Relaxed point defects in Hf9W4Se (P63/mmc)

Each is one defect in a periodic cell, named by the atoms that it adds and removes. Nearby atoms may have rearranged, and its site needn't be the most stable one. Unless it was free, the lattice is the bulk crystal's, which may come from another functional.

One W vacancy (Hf54Se6W23), relaxed in r2SCAN:
83
Lattice="8.7255 0 -8.6281 -4.3628 7.5565 -8.6281 4.3628 7.5565 8.6281" pbc="T T T"
W 4.371 7.544 -12.942
Hf 7.125 4.098 -10.8
W 2.929 6.725 -10.776
W 5.795 6.72 -10.774
Hf 0.019 6.904 -10.773
W 4.355 9.208 -10.775
Hf 5.958 11.651 -10.74
Hf 4.356 4.627 -9.053
Hf 6.853 9.022 -9.024
Hf 1.807 9.063 -9.028
W 4.34 7.561 -8.609
Hf 8.71 2.915 -8.233
Hf -1.817 6.094 -8.19
Hf 1.817 6.109 -8.204
Hf 6.891 6.089 -8.21
Hf 4.298 10.5 -8.197
Hf 6.223 13.643 -8.212
W 7.293 0.818 -6.477
Hf 2.758 3.426 -6.478
Hf 5.955 3.427 -6.482
Se -0.001 5 -6.47
Se 8.751 5.021 -6.481
W 4.364 5.875 -6.478
Hf 8.723 8.22 -6.475
Hf -0.006 8.254 -6.469
W -2.922 8.375 -6.471
W 2.916 8.363 -6.47
W 5.78 8.39 -6.469
Hf 7.106 11.008 -6.469
Se 4.41 12.63 -6.471
W 8.746 13.44 -6.468
Hf 6.891 6.098 -4.767
Hf 0.007 2.88 -4.744
Hf 8.719 2.907 -4.731
Hf 10.598 6.025 -4.721
Hf -1.815 6.088 -4.721
Hf 1.814 6.116 -4.747
Hf 4.307 10.507 -4.73
Hf 6.227 13.645 -4.728
Hf 2.609 13.583 -4.619
W 4.342 7.565 -4.337
Hf 2.534 1.419 -3.915
Hf 6.202 1.443 -3.908
Hf 4.351 4.624 -3.916
Hf -1.834 9.014 -3.886
Hf 6.869 9.033 -3.91
Hf 10.568 8.98 -3.91
Hf 1.81 9.057 -3.904
Hf 8.743 12.182 -3.895
Hf 0.029 12.132 -3.774
W 0.002 1.636 -2.166
Se 4.344 2.461 -2.2
Hf 1.601 4.097 -2.198
Hf 7.118 4.1 -2.236
W 2.929 6.716 -2.18
W 5.811 6.724 -2.204
W 11.668 6.699 -2.153
Hf 8.743 6.882 -2.2
W 4.367 9.206 -2.165
Se 8.731 10.055 -2.172
Hf 5.964 11.664 -2.168
Hf 0.003 6.896 -2.139
Se -0.015 10.002 -2.107
Hf 2.768 11.649 -2.075
W 1.455 14.265 -2.131
Hf 4.386 4.594 -0.551
Hf 2.529 1.458 -0.424
Hf 1.85 8.977 -0.409
Hf 6.911 8.985 -0.43
Hf 10.56 8.997 -0.431
Hf 0.016 12.164 -0.403
W 4.395 7.512 -0.012
W 0.006 15.099 0.002
Hf 6.974 6.033 0.289
Hf 1.873 6.039 0.397
Hf 4.384 10.439 0.421
W 5.816 8.347 2.145
Hf 2.674 3.384 2.151
Hf 4.44 5.768 2.152
Hf 8.735 8.183 2.15
W 2.955 8.35 2.152
Hf 1.621 10.978 2.16
W 4.391 7.507 4.31

One Se vacancy (Hf54Se5W24), relaxed in r2SCAN:
83
Lattice="8.7255 0 -8.6281 -4.3628 7.5565 -8.6281 4.3628 7.5565 8.6281" pbc="T T T"
W 4.369 7.58 -12.951
W 2.941 6.736 -10.785
W 5.817 6.727 -10.762
Hf 0 6.887 -10.785
W 4.371 9.231 -10.809
Hf 5.958 11.676 -10.828
Hf 7.13 4.12 -10.742
Hf 1.852 9.016 -9.056
Hf 6.895 9.007 -9.056
Hf 4.379 4.641 -9.041
W 8.72 0.024 -8.62
W 4.386 7.55 -8.62
Hf -1.835 6.105 -8.217
Hf 1.842 6.093 -8.217
Hf 4.375 10.478 -8.232
Hf 6.189 13.663 -8.232
Hf 8.721 3.036 -8.078
Hf 6.994 6.042 -8.078
W 7.283 0.848 -6.474
Hf 2.733 3.438 -6.471
Hf 5.91 3.412 -6.471
Se 0 5.038 -6.466
W 4.376 5.883 -6.468
Hf 0.018 8.205 -6.471
Hf 8.726 8.289 -6.471
W -2.921 8.405 -6.468
W 2.94 8.378 -6.471
W 5.818 8.382 -6.474
Hf 1.629 10.995 -6.472
Hf 7.114 11.027 -6.472
Se 4.363 12.594 -6.476
W 8.726 13.47 -6.471
Hf 8.73 3.036 -4.864
Hf 6.99 6.035 -4.864
Hf 10.457 6.042 -4.864
Hf -0.013 2.921 -4.71
Hf -1.826 6.107 -4.71
Hf 1.839 6.085 -4.71
Hf 4.37 10.472 -4.725
Hf 2.521 13.65 -4.725
Hf 6.198 13.661 -4.725
W 4.38 7.54 -4.323
Hf 2.511 1.459 -3.886
Hf 6.209 1.472 -3.901
Hf 4.373 4.638 -3.886
Hf -1.84 9.025 -3.886
Hf 1.843 9.001 -3.886
Hf 6.896 9 -3.901
Hf 10.556 9.007 -3.886
Hf -0.017 12.198 -3.901
Hf 8.734 12.209 -3.886
Se 4.363 2.504 -2.157
Hf 7.133 4.115 -2.2
W 5.808 6.712 -2.18
W 11.634 6.727 -2.18
Hf 8.723 6.878 -2.2
W 4.363 9.198 -2.157
Se 0.013 10.083 -2.157
Se 8.713 10.083 -2.157
Hf 2.762 11.67 -2.157
Hf 5.964 11.67 -2.157
W 1.422 14.292 -2.157
W -0.008 1.674 -2.134
Hf 1.593 4.115 -2.114
W 2.917 6.712 -2.134
Hf 0.002 6.878 -2.114
Hf 2.516 1.472 -0.413
Hf 4.353 4.638 -0.428
Hf 1.83 9 -0.413
Hf 6.882 9.001 -0.428
Hf 10.566 9.025 -0.428
Hf -0.009 12.209 -0.428
W 4.345 7.54 0.009
Hf 6.886 6.085 0.396
Hf 4.356 10.472 0.411
Hf 1.736 6.035 0.55
Hf 2.816 3.412 2.157
W 4.349 5.883 2.154
Hf 8.707 8.205 2.157
W 2.907 8.382 2.16
W 5.786 8.378 2.157
Hf 1.611 11.027 2.158
W 4.339 7.55 4.306
